Relaxed structures: P4/mmm FePt(101) on P42/mnm CoF2(101)

2 cells of FePt(101) on 1 of CoF2(101), with [10-1] along [010]; the film is strained by +3.0% and +0.6% in the plane and −2.0% along its normal. The learned potential PET-MAD placed the film on the substrate, for up to three pairs of terminations. DFT then relaxed up to 6 Å on each side of the interface, with the rest of the substrate held and the rest of the film rigid, and the same atoms of each slab alone.

The interface (14 Co, 28 F, 12 Fe and 12 Pt atoms), relaxed in r2SCAN+rVV10:
66
Lattice="4.6316 0 0 0 5.6176 0 0 0 43.2" pbc="T T F"
F 0.913 1.052 6.689
F 1.4 3.862 6.685
Co 2.172 2.292 7.483
Co 0.141 5.099 7.484
F 3.226 0.613 8.168
F 3.722 3.42 8.168
F 1.414 2.135 9.337
F 0.901 4.946 9.336
Co 2.35 0.492 10.044
Co 4.598 3.301 10.045
F 3.731 1.67 10.845
F 3.221 4.478 10.846
F 1.405 0.419 11.88
F 0.91 3.228 11.88
Co 0 1.578 12.675
Co 2.316 4.387 12.675
F 3.226 2.737 13.471
F 3.721 5.546 13.471
F 0.91 1.429 14.501
F 1.405 4.238 14.501
Co 2.316 2.588 15.296
Co 0 5.397 15.296
F 3.226 0.938 16.092
F 3.721 3.747 16.092
F 1.405 2.439 17.122
F 0.91 5.248 17.122
Co 2.316 0.789 17.917
Co 0 3.598 17.917
F 3.721 1.948 18.713
F 3.226 4.757 18.713
F 1.441 0.666 19.768
F 0.878 3.476 19.77
Co 4.603 1.801 20.542
Co 2.351 4.614 20.542
F 3.829 0.092 21.322
F 3.129 2.903 21.319
F 0.871 1.736 22.394
F 1.474 4.557 22.401
Co 2.181 2.904 23.224
Co 0.155 0.091 23.251
F 3.245 1.26 23.678
F 3.762 4.041 23.667
Fe 3.508 1.358 25.627
Fe 3.53 4.125 25.624
Pt 1.214 2.753 25.891
Pt 1.202 5.562 25.871
Pt 3.562 2.743 27.826
Pt 3.526 5.552 27.809
Fe 1.198 1.33 28.046
Fe 1.199 4.157 28.047
Fe 4.291 1.336 30.019
Fe 4.291 4.15 30.019
Pt 1.994 2.743 30.107
Pt 1.997 5.552 30.113
Fe 2.619 1.339 32.247
Pt 0.303 2.744 32.247
Fe 2.619 4.148 32.247
Pt 0.303 5.552 32.247
Fe 0.993 1.339 34.401
Pt 3.309 2.744 34.401
Fe 0.993 4.148 34.401
Pt 3.309 5.552 34.401
Fe 4 1.339 36.554
Pt 1.684 2.744 36.554
Fe 4 4.148 36.554
Pt 1.684 5.552 36.554

The slab of P42/mnm CoF2(101) alone (14 Co and 28 F atoms), relaxed in r2SCAN+rVV10:
42
Lattice="4.6316 0 0 0 5.6176 0 0 0 30.24" pbc="T T F"
F 0.913 1.052 6.512
F 1.4 3.862 6.508
Co 2.172 2.292 7.306
Co 0.141 5.099 7.307
F 3.226 0.613 7.991
F 3.722 3.42 7.991
F 1.414 2.135 9.16
F 0.901 4.946 9.159
Co 2.35 0.492 9.867
Co 4.598 3.301 9.868
F 3.731 1.67 10.668
F 3.221 4.478 10.669
F 1.405 0.419 11.703
F 0.91 3.228 11.703
Co 0 1.578 12.498
Co 2.316 4.387 12.498
F 3.226 2.737 13.294
F 3.721 5.546 13.294
F 0.91 1.429 14.324
F 1.405 4.238 14.324
Co 2.316 2.588 15.119
Co 0 5.397 15.119
F 3.226 0.938 15.915
F 3.721 3.747 15.915
F 1.405 2.439 16.945
F 0.91 5.248 16.945
Co 2.316 0.789 17.74
Co 0 3.598 17.74
F 3.721 1.948 18.536
F 3.226 4.757 18.536
F 1.413 0.695 19.571
F 0.902 3.505 19.571
Co 0.024 1.87 20.369
Co 2.292 4.679 20.369
F 3.735 0.224 21.091
F 3.215 3.033 21.091
F 0.911 1.745 22.252
F 1.409 4.553 22.253
Co 4.512 0.06 22.952
Co 2.44 2.868 22.953
F 3.249 1.303 23.735
F 3.702 4.113 23.733

The strained slab of P4/mmm FePt(101) alone (12 Fe and 12 Pt atoms), relaxed in r2SCAN+rVV10:
24
Lattice="4.6316 0 0 0 5.6176 0 0 0 24" pbc="T T F"
Fe 4.1 1.495 6.47
Fe 4.1 4.303 6.47
Pt 1.798 0.09 6.728
Pt 1.798 2.899 6.728
Pt 4.179 0.09 8.646
Pt 4.179 2.899 8.646
Fe 1.837 1.495 8.874
Fe 1.837 4.303 8.874
Pt 2.629 0.09 10.94
Fe 0.292 1.495 10.855
Pt 2.629 2.899 10.94
Fe 0.292 4.303 10.855
Pt 0.935 0.09 13.077
Fe 3.251 1.495 13.077
Pt 0.935 2.899 13.077
Fe 3.251 4.303 13.077
Pt 3.941 0.09 15.231
Fe 1.625 1.495 15.231
Pt 3.941 2.899 15.231
Fe 1.625 4.303 15.231
Pt 2.316 0.09 17.384
Fe 0 1.495 17.384
Pt 2.316 2.899 17.384
Fe 0 4.303 17.384
